Relaxed point defects in MgCaW2N4 (P-3m1)

Each is one defect in a periodic cell, named by the atoms that it adds and removes. Nearby atoms may have rearranged, and its site needn't be the most stable one. Unless it was free, the lattice is the bulk crystal's, which may come from another functional.

One N vacancy (Ca12Mg12N47W24, charge -3), loosely relaxed in r2SCAN+rVV10:
95
Lattice="8.8625 5.1168 0 0 10.2336 0 0 0 10.9768" pbc="T T T"
Mg 4.431 2.562 0.007
Mg 0 5.097 0.034
Mg 2.959 5.112 0.006
Mg 5.923 5.124 0.034
Mg 1.473 7.671 0.007
Mg 4.431 7.679 0.005
Mg 2.939 10.241 0.034
Mg 5.904 10.229 0.006
Mg 7.391 12.788 0.006
Mg 0 0.007 0.057
Mg 1.469 2.552 0.057
Mg 7.392 7.67 0.057
N 2.978 1.732 1.312
N 1.514 4.267 1.31
N 4.438 4.266 1.311
N 0.001 6.813 1.311
N 2.955 6.819 1.303
N 5.885 6.849 1.308
N 1.466 9.344 1.312
N 4.427 9.382 1.31
N 7.35 9.385 1.309
N 5.91 11.937 1.303
N 7.4 14.461 1.309
N 0 1.704 1.404
W 2.96 3.414 2.621
W 1.485 5.966 2.61
W 4.427 5.974 2.609
W 2.95 8.52 2.608
W 5.904 8.528 2.618
W 4.434 11.092 2.608
W 7.378 11.085 2.609
W 5.914 13.637 2.61
W 8.861 13.636 2.62
W -0.001 3.446 2.679
W 7.352 5.949 2.678
W 1.504 11.068 2.678
N 1.508 4.29 3.882
N 4.442 4.268 3.876
N 0 6.808 3.875
N 2.954 6.82 3.875
N 5.869 6.833 3.88
N 1.485 9.339 3.877
N 4.42 9.386 3.873
N 7.354 9.407 3.879
N 5.908 11.938 3.875
N 2.993 11.951 3.878
N 7.377 14.455 3.882
Ca 0.002 0.031 5.411
Ca 1.45 2.539 5.41
Ca 0.002 5.055 5.447
Ca 5.962 5.143 5.447
Ca 7.403 7.663 5.422
Ca 2.904 10.261 5.45
Ca 4.436 2.568 5.464
Ca 2.968 5.114 5.466
Ca 1.47 7.664 5.463
Ca 4.423 7.684 5.463
Ca 5.896 10.233 5.463
Ca 7.393 12.778 5.466
N 1.465 0.858 7.101
N 0 3.394 7.101
N 2.942 3.403 7.081
N 5.914 3.414 7.09
N 1.476 5.961 7.091
N 4.441 5.969 7.09
N 7.399 5.976 7.102
N 2.95 8.531 7.091
N 5.92 8.519 7.081
N 4.425 11.086 7.091
N 7.389 11.076 7.09
N 8.862 13.658 7.081
W 4.433 4.261 8.345
W 0.002 6.82 8.345
W 2.957 6.82 8.349
W 4.432 9.379 8.346
W 5.911 11.936 8.349
W 0.002 1.703 8.365
W 2.952 1.704 8.352
W 1.478 4.258 8.353
W 5.914 6.821 8.353
W 1.476 9.382 8.352
W 7.389 9.375 8.352
W 7.39 14.498 8.353
N 2.954 3.409 9.645
N 5.908 3.413 9.648
N 1.474 5.966 9.648
N 4.433 5.966 9.648
N 0 8.527 9.644
N 2.953 8.529 9.648
N 5.907 8.527 9.644
N 4.428 11.084 9.648
N 7.388 11.084 9.648
N 1.473 0.854 9.663
N -0.001 3.406 9.663
N 7.387 5.97 9.663

One N vacancy (Ca12Mg12N47W24, charge -2, atomic moments summing to 0.8 μB), loosely relaxed in r2SCAN+rVV10:
95
Lattice="8.8625 5.1168 0 0 10.2336 0 0 0 10.9768" pbc="T T T"
Mg 1.469 2.553 0.041
Mg 4.428 2.559 0.006
Mg 2.957 5.116 0.003
Mg 5.917 5.122 0.026
Mg 8.861 5.122 0.043
Mg 1.471 7.676 0.006
Mg 4.429 7.68 0.003
Mg 7.388 7.671 0.046
Mg 2.94 10.239 0.025
Mg 5.904 10.228 0.004
Mg 8.859 10.219 0.025
Mg 7.387 12.785 0.002
N 2.961 1.722 1.32
N 1.506 4.271 1.313
N 4.431 4.263 1.313
N 2.951 6.826 1.309
N 5.882 6.846 1.308
N 1.464 9.365 1.319
N 4.424 9.383 1.317
N 7.356 9.382 1.311
N 5.905 11.931 1.31
N 8.861 11.933 1.315
N 7.39 14.458 1.31
N 8.857 6.822 1.385
W 2.953 3.419 2.625
W 7.353 5.929 2.65
W 1.482 5.973 2.613
W 4.424 5.974 2.61
W 2.947 8.532 2.614
W 5.908 8.521 2.618
W 4.425 11.086 2.615
W 7.38 11.08 2.612
W 5.905 13.63 2.612
W 8.849 13.641 2.623
W 1.477 0.862 2.672
W 0.026 3.439 2.659
N 2.968 1.714 3.89
N 1.504 4.289 3.889
N 4.437 4.267 3.877
N 2.954 6.828 3.875
N 5.882 6.82 3.87
N 1.474 9.368 3.886
N 4.426 9.381 3.875
N 7.377 9.391 3.874
N 5.905 11.931 3.875
N 8.86 11.93 3.876
N 7.371 14.457 3.882
Ca 8.854 5.132 5.442
Ca 7.419 7.649 5.412
Ca 1.477 2.563 5.466
Ca 4.443 2.566 5.468
Ca 0.004 5.078 5.456
Ca 2.974 5.125 5.47
Ca 5.951 5.136 5.451
Ca 1.472 7.668 5.467
Ca 4.436 7.677 5.466
Ca 2.936 10.243 5.464
Ca 5.91 10.224 5.466
Ca 7.388 12.775 5.47
N 1.471 0.855 7.093
N 0 3.399 7.096
N 2.951 3.408 7.084
N 5.914 3.414 7.091
N 1.478 5.964 7.09
N 4.442 5.969 7.092
N 7.396 5.974 7.098
N 2.954 8.528 7.089
N 5.928 8.515 7.078
N 4.432 11.085 7.089
N 7.39 11.076 7.092
N 8.861 13.655 7.081
W 4.435 4.262 8.347
W 0.003 6.821 8.345
W 2.957 6.821 8.348
W 1.477 9.381 8.349
W 4.436 9.377 8.344
W 5.911 11.936 8.349
W 0.003 1.703 8.36
W 1.479 4.26 8.352
W 5.915 6.821 8.351
W 7.389 9.374 8.35
W 2.955 11.938 8.35
W 7.39 14.497 8.351
N 2.954 3.409 9.645
N 5.907 3.411 9.646
N 1.474 5.969 9.646
N 4.432 5.967 9.646
N 0 8.527 9.643
N 2.954 8.53 9.645
N 5.908 8.527 9.642
N 4.428 11.083 9.646
N 7.387 11.083 9.646
N 1.475 0.853 9.655
N 0 3.407 9.657
N 7.388 5.969 9.658

One interstitial N atom (Ca12Mg12N49W24, charge +1), loosely relaxed in r2SCAN+rVV10:
97
Lattice="8.8625 5.1168 0 0 10.2336 0 0 0 10.9768" pbc="T T T"
Mg 2.97 5.144 0
Mg 5.907 5.129 0.009
Mg 1.473 7.671 0.004
Mg 4.393 7.679 0.005
Mg 2.955 10.245 0.01
Mg 5.889 10.261 -0.001
Mg 4.469 12.796 0.005
Mg 7.388 12.787 0.003
N 0.668 1.775 1.275
N 1.49 4.303 1.32
N 4.426 4.251 1.342
N 2.94 6.813 1.34
N 8.205 6.893 1.266
N 4.435 9.371 1.338
N 7.366 9.417 1.321
N 5.923 11.932 1.339
N 8.861 11.944 1.333
N 7.366 14.479 1.349
N 5.807 6.802 1.368
N 1.502 9.362 1.352
N 3.057 11.919 1.37
W 2.974 3.411 2.63
W 1.469 5.968 2.625
W 4.393 5.957 2.645
W 2.959 8.5 2.642
W 5.878 8.531 2.63
W 8.853 8.554 2.58
W 4.466 11.077 2.645
W 7.387 11.085 2.626
W 5.902 13.621 2.642
W 8.861 13.641 2.635
W 7.267 5.898 2.679
W 1.591 11.011 2.689
N 8.859 6.805 3.831
N 1.474 4.241 3.865
N 4.42 4.249 3.891
N 2.932 6.806 3.897
N 5.868 6.824 3.91
N 1.488 9.342 3.917
N 4.438 9.364 3.895
N 7.38 9.362 3.869
N 2.996 11.94 3.912
N 5.924 11.927 3.898
N 8.861 11.93 3.883
N 7.371 14.46 3.914
Ca 1.474 2.545 5.483
Ca 2.943 5.105 5.497
Ca 5.894 5.105 5.519
Ca 1.467 7.662 5.511
Ca 4.412 7.669 5.509
Ca 7.387 7.662 5.483
Ca 2.968 10.222 5.521
Ca 5.915 10.224 5.497
Ca 8.861 10.221 5.48
Ca 4.449 12.788 5.509
Ca 7.393 12.779 5.508
Ca 8.86 15.348 5.5
N 1.478 0.853 7.095
N 0.001 3.41 7.089
N 2.959 3.411 7.09
N 1.473 5.968 7.097
N 4.424 5.969 7.097
N 7.386 5.969 7.096
N 0 8.531 7.105
N 2.946 8.526 7.105
N 5.904 8.527 7.09
N 4.44 11.087 7.098
N 7.391 11.085 7.097
N 5.919 13.643 7.105
W 1.48 4.272 8.341
W 4.443 4.27 8.35
W 5.902 6.823 8.344
W 7.386 9.388 8.34
W 2.963 11.941 8.345
W 0.002 1.708 8.351
W 7.387 4.267 8.357
W 0.001 6.824 8.358
W 2.951 6.823 8.357
W 1.477 9.384 8.358
W 4.423 9.387 8.35
W 5.915 11.94 8.357
N -0.001 3.423 9.641
N 3 3.439 9.626
N 1.477 5.971 9.649
N 4.431 5.975 9.649
N 7.377 5.97 9.644
N 5.861 8.556 9.626
N 1.482 11.088 9.646
N 4.429 11.093 9.65
N 7.384 11.086 9.649
N 5.913 3.417 9.655
N 2.947 8.534 9.655
N 8.861 13.645 9.658
Mg 1.612 2.666 10.822
Mg 7.251 7.78 10.821
Mg 8.861 15.322 10.942
Mg 8.861 10.241 10.968

One interstitial N atom (Ca12Mg12N49W24, charge +3), loosely relaxed in r2SCAN+rVV10:
97
Lattice="8.8625 5.1168 0 0 10.2336 0 0 0 10.9768" pbc="T T T"
N 1.492 4.26 1.323
N 4.416 4.26 1.322
N 7.356 4.266 1.319
N 0.04 6.826 1.326
N 5.865 6.83 1.324
N 8.736 6.832 1.289
N 2.953 6.858 1.333
N 1.421 9.381 1.316
N 4.488 9.379 1.314
N 7.416 9.38 1.321
N 6.035 11.953 1.294
N 2.955 11.886 1.402
W 1.094 0.895 2.61
W 5.924 3.43 2.618
W 2.951 3.475 2.611
W 1.497 5.984 2.618
W 4.407 5.987 2.618
W 7.268 5.964 2.618
W 2.944 8.54 2.619
W 5.931 8.528 2.618
W 8.842 8.541 2.619
N 2.954 10.952 2.595
W 4.81 11.126 2.611
W 7.491 11.083 2.618
W 8.831 13.646 2.618
N 2.956 11.897 3.78
N 1.494 4.263 3.873
N 4.411 4.264 3.874
N 7.356 4.266 3.88
N 0.038 6.83 3.875
N 5.865 6.833 3.878
N 8.734 6.83 3.914
N 2.952 6.86 3.869
N 1.422 9.389 3.88
N 4.484 9.386 3.884
N 7.414 9.38 3.879
N 6.034 11.954 3.909
Ca 1.454 2.557 5.535
Ca 0.013 5.12 5.504
Ca 2.954 5.13 5.508
Ca 5.895 5.12 5.502
Ca 8.833 5.109 5.536
Ca 1.478 7.676 5.519
Ca 4.428 7.677 5.52
Ca 7.347 7.688 5.534
Ca 2.955 10.203 5.546
Ca 5.938 10.227 5.535
Ca 4.449 12.792 5.535
Ca 7.422 12.805 5.533
N 0.002 3.408 7.096
N 2.955 3.403 7.093
N 1.482 5.968 7.104
N 4.429 5.968 7.104
N 7.375 5.97 7.103
N 0.011 8.53 7.112
N 2.955 8.524 7.111
N 5.899 8.53 7.112
N 1.477 11.084 7.101
N 4.435 11.084 7.102
N 7.398 11.087 7.103
N 5.91 13.642 7.096
W 1.479 4.26 8.353
W 4.432 4.259 8.353
W 7.386 4.264 8.351
W 0.008 6.819 8.356
W 2.956 6.818 8.359
W 5.904 6.819 8.356
W 8.858 6.821 8.354
W 1.48 9.381 8.361
W 4.432 9.381 8.361
W 7.389 9.38 8.352
W 2.956 11.936 8.359
W 5.916 11.938 8.354
N 1.48 5.966 9.65
N 4.427 5.966 9.649
N 7.376 5.969 9.644
N 0 8.526 9.644
N 5.906 8.526 9.644
N 8.852 8.53 9.644
N 7.394 11.086 9.645
N 5.917 13.648 9.644
N 1.472 0.859 9.662
N 2.953 3.394 9.665
N 2.953 8.523 9.655
N 4.434 11.093 9.663
Mg 1.422 2.579 10.918
Mg 7.347 7.682 10.94
Mg 2.955 10.196 10.923
Mg 5.938 10.214 10.929
Mg 4.486 12.814 10.919
Mg 7.422 12.8 10.94
Mg 8.832 15.331 10.928
Mg 0.008 5.121 10.954
Mg 2.955 5.12 10.95
Mg 5.899 5.121 10.954
Mg 1.473 7.674 10.955
Mg 4.432 7.675 10.955

One interstitial N atom (Ca12Mg12N49W24, charge -3), relaxed in r2SCAN+rVV10:
97
Lattice="8.8625 5.1168 0 0 10.2336 0 0 0 10.9768" pbc="T T T"
Mg 4.425 2.556 0.02
Mg 0 5.113 0.001
Mg 2.951 5.114 0.002
Mg 5.911 5.116 0.001
Mg 1.475 7.68 0.021
Mg 4.428 7.679 0.002
Mg 7.39 7.671 0.021
Mg 5.903 10.233 0.002
Mg 7.385 12.793 0.002
Mg 0.014 0.009 0.061
Mg 1.475 2.539 0.061
Mg 2.936 10.243 0.061
N 2.956 1.71 1.324
N 1.475 4.278 1.292
N 4.442 4.279 1.286
N 7.371 4.257 1.292
N 2.961 6.81 1.289
N 5.889 6.823 1.287
N 8.86 6.822 1.325
N 1.472 9.376 1.325
N 4.442 9.373 1.293
N 7.375 9.394 1.287
N 5.922 11.937 1.289
N 8.854 11.919 1.285
W 5.917 3.418 2.594
W 2.985 3.455 2.597
W 1.474 5.958 2.594
W 4.43 5.97 2.597
W 7.333 5.98 2.599
W 2.961 8.485 2.599
W 5.899 8.531 2.592
W 8.827 8.564 2.598
W 4.471 11.099 2.599
W 7.383 11.086 2.597
W 8.838 13.592 2.597
W 1.481 11.084 2.821
N 3.187 1.853 3.809
N 8.626 6.956 3.816
N 1.464 9.103 3.81
N 1.474 4.282 3.853
N 4.452 4.284 3.872
N 7.367 4.256 3.853
N 2.958 6.799 3.868
N 5.881 6.83 3.871
N 4.445 9.371 3.851
N 7.365 9.397 3.87
N 5.93 11.945 3.869
N 8.854 11.908 3.872
N 1.492 11.077 4.65
Ca 1.476 2.649 5.518
Ca 2.957 5.103 5.458
Ca 5.92 5.123 5.464
Ca 8.783 5.07 5.519
Ca 1.478 7.652 5.485
Ca 4.42 7.678 5.458
Ca 7.364 7.686 5.487
Ca 3.043 10.18 5.527
Ca 5.9 10.24 5.457
Ca 8.861 10.218 5.464
Ca 4.45 12.8 5.485
Ca 7.398 12.795 5.459
N 2.972 3.412 7.12
N 1.478 5.948 7.1
N 4.431 5.968 7.087
N 7.376 5.981 7.121
N 0.007 8.51 7.12
N 2.949 8.507 7.123
N 5.891 8.537 7.1
N 8.847 8.528 7.121
N 4.445 11.099 7.123
N 7.386 11.085 7.087
N 5.927 13.653 7.099
N 1.479 11.084 7.202
W 0.005 1.702 8.389
W 1.479 4.258 8.37
W 4.442 4.263 8.36
W 0.005 6.812 8.36
W 2.953 6.812 8.361
W 5.905 6.827 8.361
W 1.479 9.38 8.388
W 4.43 9.38 8.373
W 7.379 9.381 8.361
W 2.954 11.937 8.388
W 5.916 11.944 8.361
W 7.391 14.497 8.37
N 1.475 0.852 9.696
N 2.957 3.414 9.667
N 5.91 3.412 9.657
N 1.476 5.965 9.657
N 4.43 5.969 9.651
N 7.379 5.971 9.667
N 2.953 8.522 9.668
N 5.905 8.528 9.657
N 8.857 8.53 9.667
N 4.435 11.088 9.668
N 7.384 11.085 9.651
N 8.861 13.638 9.667

One interstitial N atom (Ca12Mg12N49W24, charge -2, atomic moments summing to 0.8 μB), relaxed in r2SCAN+rVV10:
97
Lattice="8.8625 5.1168 0 0 10.2336 0 0 0 10.9768" pbc="T T T"
Mg 0.011 0.006 0.048
Mg 1.475 2.544 0.048
Mg 4.432 2.559 0.007
Mg 1.475 7.672 0.007
Mg 7.384 7.675 0.008
Mg 2.941 10.24 0.047
N 2.968 1.715 1.326
N 1.475 4.267 1.298
N 4.444 4.281 1.29
N 7.381 4.262 1.298
N 2.961 6.805 1.291
N 5.889 6.825 1.291
N 8.849 6.828 1.329
N 1.474 9.363 1.327
N 4.433 9.378 1.301
N 7.373 9.394 1.291
N 5.926 11.939 1.291
N 8.853 11.917 1.289
W 2.995 3.447 2.592
W 5.92 3.42 2.595
W 1.474 5.953 2.595
W 4.43 5.971 2.599
W 7.337 5.989 2.597
W 2.952 8.476 2.596
W 5.894 8.534 2.596
W 8.819 8.556 2.597
W 4.475 11.111 2.595
W 7.383 11.084 2.599
W 8.85 13.589 2.592
W 1.485 11.081 2.802
N 3.184 1.849 3.799
N 8.63 6.954 3.809
N 1.466 9.108 3.801
N 1.474 4.276 3.853
N 4.45 4.283 3.867
N 7.373 4.258 3.853
N 2.956 6.798 3.868
N 5.883 6.832 3.869
N 4.438 9.375 3.851
N 7.364 9.394 3.869
N 5.929 11.947 3.868
N 8.854 11.911 3.868
N 1.491 11.078 4.637
Ca 1.475 2.647 5.53
Ca 4.448 2.567 5.497
Ca 2.956 5.105 5.467
Ca 5.917 5.123 5.471
Ca 8.785 5.072 5.529
Ca 1.476 7.653 5.497
Ca 4.419 7.676 5.467
Ca 7.365 7.686 5.5
Ca 3.039 10.183 5.541
Ca 5.9 10.241 5.466
Ca 8.86 10.22 5.471
Ca 7.395 12.795 5.468
N 2.972 3.412 7.122
N 1.477 5.948 7.101
N 4.431 5.968 7.088
N 7.375 5.981 7.122
N 0.007 8.511 7.122
N 2.949 8.507 7.125
N 5.891 8.537 7.1
N 8.846 8.529 7.122
N 4.446 11.1 7.124
N 7.386 11.085 7.088
N 5.926 13.653 7.1
N 1.478 11.085 7.2
W 0.004 1.702 8.389
W 1.479 4.257 8.37
W 4.441 4.264 8.361
W 0.004 6.812 8.361
W 2.953 6.812 8.361
W 5.904 6.827 8.361
W 1.478 9.38 8.389
W 4.429 9.381 8.372
W 7.378 9.381 8.361
W 2.954 11.937 8.389
W 5.916 11.944 8.361
W 7.391 14.498 8.37
N 1.476 0.852 9.699
N 2.958 3.414 9.667
N 5.912 3.414 9.657
N 1.475 5.963 9.657
N 4.43 5.969 9.652
N 7.379 5.972 9.667
N 2.953 8.521 9.668
N 5.903 8.53 9.657
N 8.856 8.53 9.667
N 4.435 11.089 9.667
N 7.384 11.085 9.652
N 8.861 13.638 9.667
Mg -0.001 5.111 10.973
Mg 2.952 5.112 10.974
Mg 5.912 5.118 10.973
Mg 4.426 7.678 10.975
Mg 5.902 10.234 10.975
Mg 7.387 12.794 10.974

One interstitial Ca atom (Ca13Mg12N48W24, charge +2), loosely relaxed in r2SCAN+rVV10:
97
Lattice="8.8625 5.1168 0 0 10.2336 0 0 0 10.9768" pbc="T T T"
Mg 4.421 2.553 0.004
Mg 5.811 5.1 0.02
Mg 2.997 5.223 0.022
Mg 4.499 7.595 0.019
Mg 7.392 7.669 0.005
Mg 6.003 10.215 0.021
Mg 8.816 10.339 0.022
Mg 7.314 12.711 0.019
Ca 1.474 0.906 0.239
N 4.409 4.264 1.349
N 2.96 6.848 1.347
N 5.922 6.807 1.349
N 7.405 9.378 1.349
N 5.893 11.924 1.348
N 8.853 11.965 1.347
N 2.997 1.732 1.43
N 7.313 4.226 1.378
N 1.475 4.358 1.387
N 8.817 6.851 1.434
N 4.503 9.342 1.378
N 1.476 9.361 1.405
W 4.428 5.974 2.646
W 7.382 11.091 2.646
W 2.957 3.439 2.667
W 5.883 3.401 2.651
W 1.473 6.003 2.653
W 7.358 5.967 2.666
W 2.966 8.519 2.66
W 5.926 8.519 2.653
W 8.852 8.556 2.668
W 4.451 11.084 2.666
W 8.844 13.636 2.659
W 1.473 0.859 2.802
N 2.982 1.726 3.943
N 1.474 4.3 3.903
N 4.424 4.274 3.9
N 7.357 4.25 3.9
N 2.96 6.83 3.898
N 5.903 6.816 3.901
N 8.83 6.842 3.943
N 1.474 9.35 3.935
N 4.453 9.368 3.9
N 7.387 9.39 3.901
N 5.909 11.933 3.901
N 8.851 11.947 3.898
Ca 1.476 2.588 5.489
Ca 4.441 2.565 5.502
Ca 2.956 5.131 5.499
Ca 5.896 5.111 5.5
Ca 1.475 7.662 5.498
Ca 4.442 7.666 5.498
Ca 7.373 7.681 5.504
Ca 2.977 10.218 5.485
Ca 5.917 10.227 5.499
Ca 8.857 10.247 5.501
Ca 7.372 12.782 5.498
Ca 8.836 15.333 5.486
N 1.477 11.08 6.959
N 2.969 3.433 7.08
N 1.477 5.966 7.1
N 4.433 5.966 7.108
N 7.356 5.964 7.08
N 2.971 8.495 7.075
N 5.91 8.523 7.102
N 8.848 8.55 7.081
N 4.46 11.082 7.079
N 7.382 11.081 7.108
N 5.907 13.64 7.102
N 8.845 13.611 7.076
W 1.478 4.273 8.326
W 8.846 6.825 8.262
W 1.477 9.344 8.253
W 4.443 9.368 8.327
W 2.973 11.942 8.262
W 7.374 14.484 8.328
W 4.439 4.263 8.355
W 2.956 6.808 8.352
W 5.904 6.821 8.355
W 7.378 9.38 8.354
W 5.913 11.938 8.355
W 8.862 11.924 8.353
N 1.476 11.06 9.267
N 2.967 3.415 9.63
N 7.374 5.972 9.634
N 2.951 8.504 9.625
N 8.845 8.532 9.631
N 4.437 11.089 9.632
N 8.861 13.619 9.626
N 1.475 5.96 9.658
N 4.431 5.967 9.658
N 5.902 8.528 9.658
N 7.38 11.083 9.658
N 5.909 13.643 9.658
Mg 1.476 3.14 10.893
Mg 3.404 9.954 10.9
Mg 8.409 15.069 10.897
Mg 1.475 7.685 10.976

One interstitial Ca atom (Ca13Mg12N48W24, charge +1, atomic moments summing to 0.9 μB), loosely relaxed in r2SCAN+rVV10:
97
Lattice="8.8625 5.1168 0 0 10.2336 0 0 0 10.9768" pbc="T T T"
Mg 6.013 5.092 0.003
Mg 7.365 7.643 0.007
Mg 2.976 10.112 0.003
Mg 5.801 10.209 0.002
Mg 4.451 12.756 0.01
Mg 8.838 15.231 0.004
Ca 1.48 2.222 0.074
Mg 3.409 5.284 0.131
Mg 8.403 10.416 0.129
N 2.963 6.807 1.349
N 5.899 6.775 1.349
N 1.476 9.337 1.341
N 1.479 4.248 1.429
N 4.485 4.2 1.37
N 8.765 6.719 1.411
N 4.431 9.335 1.353
N 7.334 9.318 1.369
N 3.052 11.832 1.413
N 5.918 11.89 1.35
N 8.852 11.927 1.352
N 7.386 14.452 1.354
W 2.95 8.488 2.643
W 8.861 13.606 2.643
W 2.966 3.36 2.667
W 1.475 5.943 2.656
W 4.439 5.932 2.667
W 7.359 5.917 2.669
W 5.894 8.478 2.651
W 8.842 8.476 2.667
W 1.474 11.028 2.67
W 4.451 11.031 2.67
W 7.374 11.047 2.671
W 5.917 13.595 2.654
N 1.474 4.225 3.907
N 4.441 4.219 3.907
N 2.952 6.789 3.899
N 5.894 6.78 3.91
N 8.849 6.775 3.915
N 1.474 9.338 3.896
N 4.427 9.328 3.905
N 7.371 9.334 3.908
N 2.962 11.892 3.917
N 5.916 11.896 3.912
N 8.861 11.906 3.899
N 7.387 14.448 3.905
Ca 1.474 2.52 5.493
Ca 2.958 5.083 5.49
Ca 5.912 5.074 5.51
Ca 4.428 7.636 5.508
Ca 7.367 7.631 5.504
Ca 1.475 7.658 5.486
Ca 2.955 10.195 5.507
Ca 5.902 10.192 5.51
Ca 8.857 10.199 5.496
Ca 4.443 12.75 5.508
Ca 7.385 12.753 5.505
Ca 8.859 15.313 5.508
N 1.482 5.999 7.046
N 2.982 3.362 7.069
N 4.45 5.945 7.094
N 7.387 5.931 7.102
N 2.968 8.493 7.09
N 5.903 8.501 7.104
N 8.822 8.465 7.064
N 1.478 11.038 7.085
N 4.426 11.048 7.103
N 7.363 11.065 7.092
N 5.913 13.617 7.103
N 8.845 13.61 7.09
W 1.466 4.262 8.16
W 0.008 1.645 8.337
W 4.458 4.253 8.341
W 2.983 6.806 8.33
W 1.477 9.313 8.327
W 7.362 9.37 8.337
W 2.947 11.882 8.339
W 8.836 11.922 8.328
W 5.927 6.802 8.351
W 4.43 9.35 8.354
W 5.886 11.919 8.351
W 7.383 14.47 8.354
N 2.988 3.442 9.635
N 1.467 5.98 9.578
N 4.492 5.975 9.631
N 2.956 8.473 9.643
N 8.832 8.563 9.616
N 1.478 10.909 9.587
N 7.317 11.093 9.628
N 8.852 13.59 9.643
N 7.407 5.946 9.656
N 5.917 8.515 9.653
N 4.406 11.061 9.654
N 5.898 13.628 9.655
Mg 1.472 4.352 10.527
Mg 1.475 7.622 10.975
Mg 4.476 7.702 10.973
Mg 7.335 12.824 10.975

One interstitial Mg atom (Ca12Mg13N48W24, charge +2), loosely relaxed in r2SCAN+rVV10:
97
Lattice="8.8625 5.1168 0 0 10.2336 0 0 0 10.9768" pbc="T T T"
Mg 4.424 2.555 0
Mg 5.824 5.104 0.008
Mg 2.986 5.199 0.008
Mg 4.484 7.607 0.008
Mg 1.475 7.68 -0.001
Mg 7.389 7.672 0
Mg 5.989 10.221 0.008
Mg 8.826 10.316 0.008
Mg 7.329 12.726 0.007
Mg 1.477 0.863 0.431
N 4.411 4.259 1.337
N 2.957 6.843 1.336
N 5.922 6.81 1.337
N 7.403 9.376 1.337
N 5.892 11.927 1.336
N 8.857 11.96 1.336
N 0.01 1.702 1.368
N 2.944 1.702 1.368
N 7.332 4.235 1.355
N 1.476 4.328 1.357
N 1.477 9.397 1.363
N 4.484 9.351 1.356
W 2.949 3.427 2.643
W 5.887 3.403 2.636
W 1.473 5.992 2.636
W 4.427 5.971 2.633
W 7.371 5.964 2.642
W 2.963 8.523 2.642
W 5.922 8.52 2.637
W 8.86 8.544 2.643
W 4.44 11.081 2.643
W 7.381 11.089 2.633
W 8.846 13.642 2.641
W 1.474 0.855 2.8
N 2.977 1.722 3.93
N 1.474 4.281 3.89
N 4.424 4.269 3.886
N 7.37 4.258 3.888
N 2.956 6.826 3.886
N 5.905 6.818 3.886
N 8.834 6.838 3.93
N 1.474 9.353 3.929
N 4.441 9.375 3.889
N 7.387 9.385 3.886
N 5.906 11.935 3.886
N 8.854 11.944 3.885
Ca 1.476 2.57 5.513
Ca 4.442 2.566 5.499
Ca 2.955 5.119 5.49
Ca 5.904 5.118 5.49
Ca 8.851 5.111 5.512
Ca 1.475 7.661 5.499
Ca 4.431 7.672 5.49
Ca 7.372 7.682 5.501
Ca 2.962 10.228 5.512
Ca 5.91 10.235 5.49
Ca 8.858 10.236 5.49
Ca 7.383 12.789 5.49
N 1.477 0.851 7.085
N 2.962 3.416 7.092
N 1.477 5.967 7.093
N 4.431 5.968 7.096
N 7.375 5.972 7.092
N 2.956 8.516 7.091
N 5.906 8.528 7.093
N 8.854 8.533 7.092
N 4.44 11.089 7.092
N 7.385 11.085 7.096
N 5.909 13.644 7.093
N 8.86 13.633 7.091
W 1.478 4.275 8.329
W 4.438 4.265 8.347
W 0.001 6.814 8.346
W 2.955 6.814 8.346
W 5.903 6.824 8.347
W 8.851 6.827 8.333
W 1.477 9.364 8.331
W 4.443 9.372 8.329
W 7.379 9.383 8.347
W 2.967 11.944 8.333
W 5.914 11.941 8.347
W 7.374 14.489 8.329
N 2.981 3.437 9.632
N 5.908 3.412 9.648
N 1.475 5.966 9.648
N 4.43 5.969 9.644
N 7.346 5.98 9.633
N 2.96 8.488 9.631
N 5.904 8.529 9.648
N 8.831 8.554 9.632
N 1.474 11.081 9.561
N 4.465 11.096 9.633
N 7.383 11.086 9.644
N 8.852 13.605 9.631
Mg 1.474 3.035 10.86
Mg 3.352 9.995 10.861
Mg 8.462 15.116 10.858
